Relaxed structures: Si0.5625Ge0.375Sn0.0625/Si on Si(001)

Each layer is strained to the substrate's lattice, and an alloy is one quasirandom cell.

Bulk Si0.5625Ge0.375Sn0.0625, strained in its (001) plane (12 Ge, 18 Si and 2 Sn atoms), relaxed in r2SCAN+rVV10:
32
Lattice="7.682 0 0 0 7.682 0 0 0 11.3717" pbc="T T T"
Si 3.85 0.044 0.702
Si 7.671 0.003 0.7
Sn 3.86 3.795 0.706
Ge 7.661 3.842 0.707
Si 1.925 0.027 2.043
Si 5.755 0.026 2.093
Si 1.837 3.816 2.178
Si 5.843 3.818 2.233
Ge 1.989 5.797 3.444
Si 5.694 5.79 3.446
Ge 1.872 1.883 3.561
Si 5.802 1.893 3.562
Ge 3.868 1.893 4.966
Si 7.649 1.874 4.995
Ge 3.872 5.792 4.956
Sn 7.657 5.802 4.991
Si 3.881 0.002 6.41
Ge 3.832 3.843 6.416
Si 7.644 0.115 6.478
Ge 0.013 3.724 6.471
Ge 1.921 0.023 7.775
Si 5.767 0.02 7.832
Si 1.929 3.818 7.851
Ge 5.755 3.823 7.909
Ge 1.874 5.764 9.223
Si 5.804 5.815 9.229
Ge 1.92 1.916 9.271
Si 5.768 1.865 9.268
Si 3.871 1.8 10.586
Ge 3.868 5.876 10.595
Si 7.655 1.892 10.674
Si 7.652 5.792 10.674

A superlattice of the two layers (17 Ge, 75 Si and 4 Sn atoms), relaxed in r2SCAN:
96
Lattice="7.682 0 0 0 7.682 0 0 0 33.3535" pbc="T T T"
Si 3.851 0.035 0.694
Si 7.672 0.003 0.734
Sn 3.847 3.799 0.7
Ge 7.676 3.839 0.751
Si 1.934 0.028 2.055
Si 5.747 0.026 2.103
Si 1.85 3.812 2.209
Si 5.832 3.812 2.235
Si 5.688 5.785 3.447
Ge 1.996 5.8 3.457
Ge 1.879 1.877 3.578
Si 5.796 1.891 3.567
Ge 3.873 1.89 4.979
Si 7.647 1.871 4.997
Ge 3.877 5.793 4.965
Sn 7.654 5.801 4.99
Si 3.884 0 6.417
Ge 3.833 3.843 6.423
Si 7.641 0.114 6.478
Ge 0.012 3.722 6.47
Ge 1.919 0.023 7.774
Si 5.767 0.02 7.833
Si 1.928 3.817 7.851
Ge 5.756 3.824 7.911
Ge 1.873 5.764 9.221
Si 5.803 5.818 9.227
Ge 1.919 1.916 9.27
Si 5.767 1.865 9.265
Si 3.872 1.801 10.583
Ge 3.868 5.876 10.594
Si 7.652 1.891 10.668
Si 7.65 5.796 10.667
Si 3.849 0.047 12.069
Si 7.67 0.004 12.064
Sn 3.866 3.794 12.077
Ge 7.653 3.844 12.063
Si 1.922 0.03 13.405
Si 5.756 0.029 13.454
Si 1.828 3.818 13.523
Si 5.851 3.821 13.604
Ge 1.98 5.792 14.792
Si 5.698 5.798 14.809
Ge 1.863 1.894 14.909
Si 5.809 1.89 14.924
Ge 3.861 1.916 16.302
Ge 3.863 5.769 16.297
Si 7.655 1.885 16.365
Sn 7.662 5.8 16.361
Si 3.846 0.004 17.722
Si 3.848 3.839 17.709
Si 7.676 3.726 17.789
Si 7.679 0.119 17.859
Si 1.953 0.023 19.123
Si 5.731 0.022 19.133
Si 1.939 3.818 19.094
Si 5.743 3.819 19.108
Si 1.922 5.756 20.441
Si 1.954 1.927 20.489
Si 5.729 1.926 20.497
Si 5.76 5.756 20.451
Si 0.002 1.922 21.811
Si 0.002 5.76 21.805
Si 3.839 5.758 21.807
Si 3.84 1.926 21.867
Si 0.002 3.842 23.167
Si 3.84 3.855 23.185
Si 0.002 7.681 23.168
Si 3.84 7.669 23.184
Si 1.92 3.845 24.527
Si 5.763 3.846 24.526
Si 1.918 7.677 24.534
Si 5.765 7.677 24.532
Si 1.924 1.926 25.881
Si 5.758 1.926 25.881
Si 1.922 5.756 25.886
Si 5.761 5.756 25.886
Si 0.001 1.933 27.228
Si 3.841 1.924 27.246
Si 0.001 5.747 27.227
Si 3.841 5.758 27.246
Si 0.002 7.676 28.544
Si 0.002 3.844 28.605
Si 3.84 3.842 28.614
Si 3.84 7.681 28.598
Si 1.89 7.676 29.919
Si 5.793 7.676 29.913
Si 1.916 3.846 29.975
Si 5.766 3.846 29.967
Si 1.887 1.894 31.291
Si 5.796 1.895 31.28
Si 1.901 5.788 31.316
Si 5.78 5.787 31.306
Si 3.847 1.799 32.55
Si 3.846 5.875 32.622
Si 7.676 1.896 32.699
Si 7.677 5.787 32.705
